Relaxed structures from a DFT study of SiH2I2 adsorbed on bare Ru(0001)

They can include metastable forms and reference structures, such as a clean host or a free molecule. Learned potentials proposed many of the starting structures, and made any amorphous part.

A slab (H2I2Ru64Si), relaxed in r2SCAN+rVV10 with the first 32 atoms held:
69
Lattice="10.788 0 0 -5.394 9.3427 0 0 0 27" pbc="T T F"
Ru 0 1.557 5
Ru 2.697 1.557 5
Ru 5.394 1.557 5
Ru 8.091 1.557 5
Ru -1.349 3.893 5
Ru 1.349 3.893 5
Ru 4.045 3.893 5
Ru 6.743 3.893 5
Ru -2.697 6.229 5
Ru 0 6.229 5
Ru 2.697 6.229 5
Ru 5.394 6.229 5
Ru -4.045 8.564 5
Ru -1.349 8.564 5
Ru 1.349 8.564 5
Ru 4.045 8.564 5
Ru 1.349 0.779 7.126
Ru 4.045 0.779 7.126
Ru 6.743 0.779 7.126
Ru 9.44 0.779 7.126
Ru 0 3.114 7.126
Ru 2.697 3.114 7.126
Ru 5.394 3.114 7.126
Ru 8.091 3.114 7.126
Ru -1.349 5.45 7.126
Ru 1.349 5.45 7.126
Ru 4.045 5.45 7.126
Ru 6.743 5.45 7.126
Ru -2.697 7.786 7.126
Ru 0 7.786 7.126
Ru 2.697 7.786 7.126
Ru 5.394 7.786 7.126
Ru -0.004 1.556 9.227
Ru -1.345 3.893 9.238
Ru 1.36 3.891 9.226
Ru 4.045 3.88 9.239
Ru -2.697 6.222 9.236
Ru 0.006 6.223 9.229
Ru 2.698 6.229 9.237
Ru 5.405 6.224 9.237
Ru -1.33 8.569 9.227
Ru 1.362 8.565 9.24
Ru 2.693 1.539 9.259
Ru 8.093 1.55 9.253
Ru 5.405 1.554 9.256
Ru 6.754 3.882 9.252
Ru -4.051 8.566 9.276
Ru 4.076 8.557 9.273
Ru 4.069 0.818 11.318
Ru 6.742 0.779 11.29
Ru 9.399 0.768 11.322
Ru 2.717 3.103 11.277
Ru 5.39 3.07 11.28
Ru 8.074 3.123 11.278
Ru 0.009 3.178 11.287
Ru 3.998 5.414 11.282
Ru 6.773 5.421 11.319
Ru -1.339 5.455 11.275
Ru 1.336 5.468 11.268
Ru -2.612 7.739 11.344
Ru 0.059 7.759 11.304
Ru 2.671 7.797 11.277
Ru 1.346 0.879 11.441
Ru 5.357 7.735 11.459
H -1.296 8.428 12.371
Si -3.838 8.561 13.068
I -0.283 1.845 13.554
I 5.221 5.919 13.561
H -3.826 8.566 14.559

A slab (H2I2Ru64Si), relaxed in r2SCAN+rVV10 with the first 32 atoms held:
69
Lattice="10.788 0 0 -5.394 9.3427 0 0 0 27" pbc="T T F"
Ru 0 1.557 5
Ru 2.697 1.557 5
Ru 5.394 1.557 5
Ru 8.091 1.557 5
Ru -1.349 3.893 5
Ru 1.349 3.893 5
Ru 4.045 3.893 5
Ru 6.743 3.893 5
Ru -2.697 6.229 5
Ru 0 6.229 5
Ru 2.697 6.229 5
Ru 5.394 6.229 5
Ru -4.045 8.564 5
Ru -1.349 8.564 5
Ru 1.349 8.564 5
Ru 4.045 8.564 5
Ru 1.349 0.779 7.126
Ru 4.045 0.779 7.126
Ru 6.743 0.779 7.126
Ru 9.44 0.779 7.126
Ru 0 3.114 7.126
Ru 2.697 3.114 7.126
Ru 5.394 3.114 7.126
Ru 8.091 3.114 7.126
Ru -1.349 5.45 7.126
Ru 1.349 5.45 7.126
Ru 4.045 5.45 7.126
Ru 6.743 5.45 7.126
Ru -2.697 7.786 7.126
Ru 0 7.786 7.126
Ru 2.697 7.786 7.126
Ru 5.394 7.786 7.126
Ru 8.1 1.544 9.249
Ru 0 1.56 9.242
Ru 2.714 1.562 9.249
Ru 5.405 1.563 9.247
Ru 6.744 3.889 9.246
Ru -2.696 6.213 9.239
Ru 0.004 6.229 9.242
Ru 2.704 6.218 9.245
Ru 5.394 6.225 9.232
Ru -4.045 8.561 9.236
Ru 1.347 8.564 9.24
Ru 4.067 8.561 9.229
Ru -1.338 3.886 9.256
Ru 1.358 3.891 9.256
Ru 4.054 3.881 9.258
Ru -1.336 8.555 9.256
Ru 1.366 0.792 11.296
Ru 4.065 0.783 11.303
Ru 6.727 0.794 11.288
Ru 0.004 3.138 11.311
Ru 2.697 3.147 11.294
Ru 5.414 3.123 11.29
Ru 8.075 3.122 11.314
Ru -1.343 5.444 11.288
Ru 1.335 5.426 11.292
Ru 4.056 5.422 11.294
Ru 6.738 5.446 11.287
Ru 5.426 7.732 11.333
Ru -2.705 7.766 11.306
Ru 0.001 7.77 11.29
Ru 9.435 0.835 11.381
Ru 2.618 7.742 11.375
H 9.433 2.31 12.429
H 2.371 7.613 13.016
Si 4.044 8.514 13.051
I 2.736 0.006 13.523
I 4.098 8.588 15.493

A slab (H2I2Ru64Si), relaxed in r2SCAN+rVV10 with the first 32 atoms held:
69
Lattice="10.788 0 0 -5.394 9.3427 0 0 0 27" pbc="T T F"
Ru 0 1.557 5
Ru 2.697 1.557 5
Ru 5.394 1.557 5
Ru 8.091 1.557 5
Ru -1.349 3.893 5
Ru 1.349 3.893 5
Ru 4.045 3.893 5
Ru 6.743 3.893 5
Ru -2.697 6.229 5
Ru 0 6.229 5
Ru 2.697 6.229 5
Ru 5.394 6.229 5
Ru -4.045 8.564 5
Ru -1.349 8.564 5
Ru 1.349 8.564 5
Ru 4.045 8.564 5
Ru 1.349 0.779 7.126
Ru 4.045 0.779 7.126
Ru 6.743 0.779 7.126
Ru 9.44 0.779 7.126
Ru 0 3.114 7.126
Ru 2.697 3.114 7.126
Ru 5.394 3.114 7.126
Ru 8.091 3.114 7.126
Ru -1.349 5.45 7.126
Ru 1.349 5.45 7.126
Ru 4.045 5.45 7.126
Ru 6.743 5.45 7.126
Ru -2.697 7.786 7.126
Ru 0 7.786 7.126
Ru 2.697 7.786 7.126
Ru 5.394 7.786 7.126
Ru 8.096 1.542 9.246
Ru 5.404 1.557 9.25
Ru -1.348 3.888 9.241
Ru 1.35 3.894 9.24
Ru 4.061 3.896 9.25
Ru -2.692 6.233 9.243
Ru 0.013 6.228 9.241
Ru 2.705 6.218 9.247
Ru 5.392 6.224 9.247
Ru -4.027 8.56 9.242
Ru -1.343 8.572 9.221
Ru 4.05 8.572 9.242
Ru 0.004 1.537 9.257
Ru 2.703 1.543 9.255
Ru 6.746 3.876 9.255
Ru 1.356 8.559 9.256
Ru 4.087 0.763 11.292
Ru 6.738 0.758 11.289
Ru 9.392 0.758 11.295
Ru -0.003 3.119 11.287
Ru 2.715 3.128 11.3
Ru 5.375 3.091 11.29
Ru 8.085 3.088 11.297
Ru 4.025 5.434 11.288
Ru 6.736 5.419 11.303
Ru -1.339 5.46 11.304
Ru 1.361 5.482 11.285
Ru -2.625 7.775 11.325
Ru -0.01 7.791 11.284
Ru 2.672 7.787 11.292
Ru 1.345 0.816 11.434
Ru 5.299 7.736 11.374
H 5.07 7.522 13.011
Si -4.027 8.373 13.058
I 1.347 2.495 13.547
I 8.109 4.598 13.535
H -4.067 8.443 14.547

A slab (H2I2Ru64Si), relaxed in r2SCAN+rVV10 with the first 32 atoms held:
69
Lattice="10.788 0 0 -5.394 9.3427 0 0 0 27" pbc="T T F"
Ru 0 1.557 5
Ru 2.697 1.557 5
Ru 5.394 1.557 5
Ru 8.091 1.557 5
Ru -1.349 3.893 5
Ru 1.349 3.893 5
Ru 4.045 3.893 5
Ru 6.743 3.893 5
Ru -2.697 6.229 5
Ru 0 6.229 5
Ru 2.697 6.229 5
Ru 5.394 6.229 5
Ru -4.045 8.564 5
Ru -1.349 8.564 5
Ru 1.349 8.564 5
Ru 4.045 8.564 5
Ru 1.349 0.779 7.126
Ru 4.045 0.779 7.126
Ru 6.743 0.779 7.126
Ru 9.44 0.779 7.126
Ru 0 3.114 7.126
Ru 2.697 3.114 7.126
Ru 5.394 3.114 7.126
Ru 8.091 3.114 7.126
Ru -1.349 5.45 7.126
Ru 1.349 5.45 7.126
Ru 4.045 5.45 7.126
Ru 6.743 5.45 7.126
Ru -2.697 7.786 7.126
Ru 0 7.786 7.126
Ru 2.697 7.786 7.126
Ru 5.394 7.786 7.126
Ru 0.008 1.564 9.25
Ru 8.093 1.563 9.231
Ru 4.05 3.886 9.234
Ru 6.767 3.888 9.248
Ru -2.689 6.219 9.249
Ru 0.008 6.216 9.245
Ru 2.699 6.228 9.23
Ru 5.404 6.218 9.232
Ru -1.351 8.551 9.237
Ru 1.358 8.562 9.244
Ru 4.049 8.561 9.228
Ru 2.699 1.564 9.272
Ru 5.406 1.552 9.252
Ru -1.338 3.886 9.255
Ru 1.362 3.864 9.268
Ru -4.024 8.56 9.251
Ru 6.769 0.771 11.296
Ru 9.406 0.781 11.291
Ru 5.44 3.114 11.309
Ru 8.103 3.115 11.283
Ru -0.009 3.155 11.307
Ru -1.34 5.449 11.293
Ru 1.331 5.455 11.281
Ru 4.043 5.48 11.268
Ru 6.79 5.458 11.274
Ru -2.671 7.738 11.295
Ru 0.019 7.755 11.302
Ru 2.671 7.772 11.275
Ru 5.397 7.761 11.279
Ru 1.286 0.734 11.414
Ru 4.119 0.72 11.361
Ru 2.707 3.182 11.459
H 5.383 0.024 12.423
Si 2.772 1.432 13.068
I 5.189 9.215 13.537
I 4.314 4.209 13.567
H 2.73 1.411 14.561

A slab (H2I2Ru64Si), relaxed in r2SCAN+rVV10 with the first 32 atoms held:
69
Lattice="10.788 0 0 -5.394 9.3427 0 0 0 27" pbc="T T F"
Ru 0 1.557 5
Ru 2.697 1.557 5
Ru 5.394 1.557 5
Ru 8.091 1.557 5
Ru -1.349 3.893 5
Ru 1.349 3.893 5
Ru 4.045 3.893 5
Ru 6.743 3.893 5
Ru -2.697 6.229 5
Ru 0 6.229 5
Ru 2.697 6.229 5
Ru 5.394 6.229 5
Ru -4.045 8.564 5
Ru -1.349 8.564 5
Ru 1.349 8.564 5
Ru 4.045 8.564 5
Ru 1.349 0.779 7.126
Ru 4.045 0.779 7.126
Ru 6.743 0.779 7.126
Ru 9.44 0.779 7.126
Ru 0 3.114 7.126
Ru 2.697 3.114 7.126
Ru 5.394 3.114 7.126
Ru 8.091 3.114 7.126
Ru -1.349 5.45 7.126
Ru 1.349 5.45 7.126
Ru 4.045 5.45 7.126
Ru 6.743 5.45 7.126
Ru -2.697 7.786 7.126
Ru 0 7.786 7.126
Ru 2.697 7.786 7.126
Ru 5.394 7.786 7.126
Ru 2.704 1.55 9.245
Ru 8.089 1.559 9.235
Ru -1.335 3.881 9.239
Ru 6.749 3.885 9.239
Ru -2.68 6.233 9.24
Ru 0.01 6.222 9.25
Ru 2.693 6.226 9.238
Ru -4.044 8.552 9.24
Ru -1.34 8.562 9.245
Ru 4.051 8.551 9.241
Ru 0.009 1.558 9.251
Ru 5.413 1.552 9.256
Ru 1.36 3.898 9.253
Ru 4.044 3.893 9.253
Ru 5.403 6.231 9.254
Ru 1.366 8.567 9.251
Ru 9.503 0.732 11.341
Ru 1.352 0.761 11.302
Ru 4.056 0.766 11.315
Ru 0 3.149 11.282
Ru 2.684 3.105 11.306
Ru 5.407 3.124 11.288
Ru 8.136 3.213 11.337
Ru 1.335 5.449 11.285
Ru -1.329 5.456 11.285
Ru 4.044 5.471 11.3
Ru 6.771 5.46 11.304
Ru 2.707 7.749 11.306
Ru -2.676 7.765 11.275
Ru -0.015 7.758 11.312
Ru 5.386 7.795 11.286
Ru 6.69 0.727 11.392
H 1.325 8.529 12.394
H 9.594 0.632 13.041
Si 8.115 1.652 13.063
I 2.666 1.533 13.545
I 5.399 4.742 13.526

A slab (H2I2Ru64Si), relaxed in r2SCAN+rVV10 with the first 32 atoms held:
69
Lattice="10.788 0 0 -5.394 9.3427 0 0 0 27" pbc="T T F"
Ru 0 1.557 5
Ru 2.697 1.557 5
Ru 5.394 1.557 5
Ru 8.091 1.557 5
Ru -1.349 3.893 5
Ru 1.349 3.893 5
Ru 4.045 3.893 5
Ru 6.743 3.893 5
Ru -2.697 6.229 5
Ru 0 6.229 5
Ru 2.697 6.229 5
Ru 5.394 6.229 5
Ru -4.045 8.564 5
Ru -1.349 8.564 5
Ru 1.349 8.564 5
Ru 4.045 8.564 5
Ru 1.349 0.779 7.126
Ru 4.045 0.779 7.126
Ru 6.743 0.779 7.126
Ru 9.44 0.779 7.126
Ru 0 3.114 7.126
Ru 2.697 3.114 7.126
Ru 5.394 3.114 7.126
Ru 8.091 3.114 7.126
Ru -1.349 5.45 7.126
Ru 1.349 5.45 7.126
Ru 4.045 5.45 7.126
Ru 6.743 5.45 7.126
Ru -2.697 7.786 7.126
Ru 0 7.786 7.126
Ru 2.697 7.786 7.126
Ru 5.394 7.786 7.126
Ru 0.003 1.557 9.213
Ru 2.696 1.556 9.231
Ru 5.42 1.563 9.219
Ru 1.368 3.891 9.248
Ru 4.053 3.88 9.25
Ru 6.739 3.881 9.236
Ru -2.68 6.223 9.233
Ru 5.403 6.23 9.243
Ru 4.047 8.555 9.246
Ru 8.094 1.547 9.254
Ru -1.34 3.901 9.256
Ru -0.002 6.227 9.257
Ru 2.706 6.231 9.252
Ru -4.033 8.565 9.263
Ru -1.351 8.55 9.252
Ru 1.357 8.557 9.252
Ru 1.359 0.825 11.312
Ru 6.754 0.756 11.284
Ru 9.438 0.769 11.295
Ru 0.013 3.126 11.303
Ru 2.704 3.141 11.299
Ru 5.387 3.128 11.276
Ru 8.084 3.101 11.292
Ru 4.029 5.426 11.289
Ru 6.732 5.427 11.273
Ru -1.304 5.484 11.3
Ru 1.358 5.466 11.29
Ru 0.027 7.752 11.297
Ru 2.676 7.778 11.291
Ru 5.362 7.758 11.315
Ru 4.125 0.812 11.355
Ru -2.681 7.779 11.451
H 4.393 0.977 13.011
Si 2.716 0.288 13.106
I 9.413 2.344 13.523
I 6.582 6.746 13.567
H 2.753 0.226 14.593

A slab (H2I2Ru64Si), relaxed in r2SCAN+rVV10 with the first 32 atoms held:
69
Lattice="10.788 0 0 -5.394 9.3427 0 0 0 27" pbc="T T F"
Ru 0 1.56 5
Ru 2.7 1.56 5
Ru 5.39 1.56 5
Ru 8.09 1.56 5
Ru -1.35 3.89 5
Ru 1.35 3.89 5
Ru 4.04 3.89 5
Ru 6.74 3.89 5
Ru -2.7 6.23 5
Ru 0 6.23 5
Ru 2.7 6.23 5
Ru 5.39 6.23 5
Ru -4.04 8.56 5
Ru -1.35 8.56 5
Ru 1.35 8.56 5
Ru 4.04 8.56 5
Ru 1.35 0.78 7.13
Ru 4.04 0.78 7.13
Ru 6.74 0.78 7.13
Ru 9.44 0.78 7.13
Ru 0 3.11 7.13
Ru 2.7 3.11 7.13
Ru 5.39 3.11 7.13
Ru 8.09 3.11 7.13
Ru -1.35 5.45 7.13
Ru 1.35 5.45 7.13
Ru 4.04 5.45 7.13
Ru 6.74 5.45 7.13
Ru -2.7 7.79 7.13
Ru 0 7.79 7.13
Ru 2.7 7.79 7.13
Ru 5.39 7.79 7.13
Ru 2.701 1.545 9.246
Ru 8.106 1.538 9.225
Ru 5.394 1.555 9.248
Ru 1.344 3.892 9.24
Ru 4.059 3.891 9.247
Ru 6.743 3.888 9.236
Ru 0.01 6.232 9.236
Ru 1.36 8.557 9.242
Ru -0.004 1.564 9.273
Ru -1.337 3.88 9.251
Ru -2.689 6.222 9.253
Ru 2.71 6.235 9.251
Ru 5.392 6.23 9.261
Ru -4.04 8.562 9.259
Ru -1.335 8.562 9.259
Ru 4.042 8.563 9.251
Ru 1.352 0.784 11.287
Ru 4.062 0.787 11.288
Ru 6.737 0.776 11.29
Ru 9.421 0.766 11.298
Ru 2.733 3.091 11.293
Ru 5.404 3.094 11.288
Ru 8.011 3.051 11.306
Ru 4.052 5.443 11.282
Ru 6.718 5.433 11.321
Ru -1.328 5.499 11.346
Ru 1.367 5.479 11.318
Ru -2.699 7.814 11.341
Ru 0.029 7.805 11.307
Ru 2.681 7.801 11.285
Ru 5.38 7.8 11.3
Ru 0.024 3.093 11.469
H -1.252 6.94 12.408
Si -1.633 3.953 13.066
I 1.624 3.908 13.556
I 6.562 7.061 13.57
H -1.596 4.018 14.559

A slab (H2I2Ru64Si), relaxed in rev-vdW-DF2 with the first 32 atoms held:
69
Lattice="10.8452 0 0 -5.4226 9.3922 0 0 0 27.1431" pbc="T T F"
Ru 0 1.565 5.026
Ru 2.711 1.565 5.026
Ru 5.423 1.565 5.026
Ru 8.134 1.565 5.026
Ru -1.356 3.914 5.026
Ru 1.356 3.914 5.026
Ru 4.066 3.914 5.026
Ru 6.779 3.914 5.026
Ru -2.711 6.262 5.026
Ru 0 6.262 5.026
Ru 2.711 6.262 5.026
Ru 5.423 6.262 5.026
Ru -4.066 8.609 5.026
Ru -1.356 8.609 5.026
Ru 1.356 8.609 5.026
Ru 4.066 8.609 5.026
Ru 1.356 0.783 7.164
Ru 4.066 0.783 7.164
Ru 6.779 0.783 7.164
Ru 9.49 0.783 7.164
Ru 0 3.131 7.164
Ru 2.711 3.131 7.164
Ru 5.423 3.131 7.164
Ru 8.134 3.131 7.164
Ru -1.356 5.479 7.164
Ru 1.356 5.479 7.164
Ru 4.066 5.479 7.164
Ru 6.779 5.479 7.164
Ru -2.711 7.827 7.164
Ru 0 7.827 7.164
Ru 2.711 7.827 7.164
Ru 5.423 7.827 7.164
Ru 0.005 1.546 9.309
Ru 2.721 1.548 9.306
Ru 5.424 1.557 9.297
Ru 8.143 1.56 9.297
Ru -1.357 3.908 9.288
Ru 1.362 3.912 9.288
Ru 4.077 3.91 9.29
Ru 6.786 3.901 9.289
Ru -2.707 6.263 9.302
Ru 0.004 6.255 9.292
Ru 2.723 6.255 9.293
Ru 5.429 6.262 9.298
Ru -4.062 8.611 9.303
Ru -1.353 8.62 9.29
Ru 1.363 8.613 9.279
Ru 4.078 8.618 9.291
Ru 6.782 0.741 11.34
Ru -0.005 3.143 11.349
Ru 1.361 5.502 11.344
Ru 4.109 0.772 11.355
Ru 9.452 0.769 11.355
Ru 2.722 3.146 11.351
Ru 5.421 3.117 11.363
Ru 8.142 3.12 11.366
Ru -1.318 5.483 11.351
Ru 4.039 5.482 11.352
Ru 6.783 5.462 11.366
Ru -2.625 7.794 11.42
Ru 0.024 7.829 11.362
Ru 2.695 7.832 11.366
Ru 5.341 7.788 11.42
Ru 1.36 0.822 11.46
H -1.316 7.015 12.488
H 4.027 7.016 12.492
Si -4.063 8.399 13.149
I 1.354 2.545 13.607
I 6.773 3.877 13.603

A slab (H2I2Ru64Si), relaxed in vdW-DF2 with the first 32 atoms held:
69
Lattice="11.1785 0 0 -5.5893 9.6809 0 0 0 27.9774" pbc="T T F"
Ru 0 1.613 5.181
Ru 2.795 1.613 5.181
Ru 5.589 1.613 5.181
Ru 8.384 1.613 5.181
Ru -1.398 4.034 5.181
Ru 1.398 4.034 5.181
Ru 4.191 4.034 5.181
Ru 6.987 4.034 5.181
Ru -2.795 6.455 5.181
Ru 0 6.455 5.181
Ru 2.795 6.455 5.181
Ru 5.589 6.455 5.181
Ru -4.191 8.874 5.181
Ru -1.398 8.874 5.181
Ru 1.398 8.874 5.181
Ru 4.191 8.874 5.181
Ru 1.398 0.807 7.384
Ru 4.191 0.807 7.384
Ru 6.987 0.807 7.384
Ru 9.782 0.807 7.384
Ru 0 3.227 7.384
Ru 2.795 3.227 7.384
Ru 5.589 3.227 7.384
Ru 8.384 3.227 7.384
Ru -1.398 5.647 7.384
Ru 1.398 5.647 7.384
Ru 4.191 5.647 7.384
Ru 6.987 5.647 7.384
Ru -2.795 8.068 7.384
Ru 0 8.068 7.384
Ru 2.795 8.068 7.384
Ru 5.589 8.068 7.384
Ru 0.006 1.593 9.598
Ru 2.803 1.596 9.595
Ru 5.591 1.607 9.583
Ru 8.393 1.61 9.582
Ru -1.398 4.024 9.578
Ru 1.404 4.03 9.572
Ru 4.201 4.026 9.579
Ru 6.995 4.018 9.576
Ru 0.003 6.448 9.575
Ru 2.806 6.449 9.577
Ru -2.793 6.458 9.593
Ru 5.598 6.457 9.589
Ru -4.187 8.881 9.597
Ru -1.397 8.885 9.577
Ru 1.405 8.876 9.56
Ru 4.204 8.882 9.578
Ru 4.241 0.8 11.696
Ru 6.99 0.755 11.679
Ru 9.737 0.798 11.696
Ru -0.005 3.241 11.697
Ru 2.805 3.244 11.698
Ru 5.588 3.213 11.708
Ru 8.391 3.215 11.711
Ru 4.162 5.649 11.694
Ru 6.99 5.617 11.705
Ru -1.357 5.651 11.692
Ru 1.402 5.672 11.68
Ru 0.028 8.072 11.71
Ru 2.774 8.076 11.716
Ru 1.402 0.858 11.824
Ru -2.699 8.027 11.786
Ru 5.497 8.022 11.786
H -1.345 7.227 12.824
H 4.137 7.228 12.827
Si -4.189 8.69 13.498
I 1.396 2.743 14.112
I 6.981 3.984 14.092
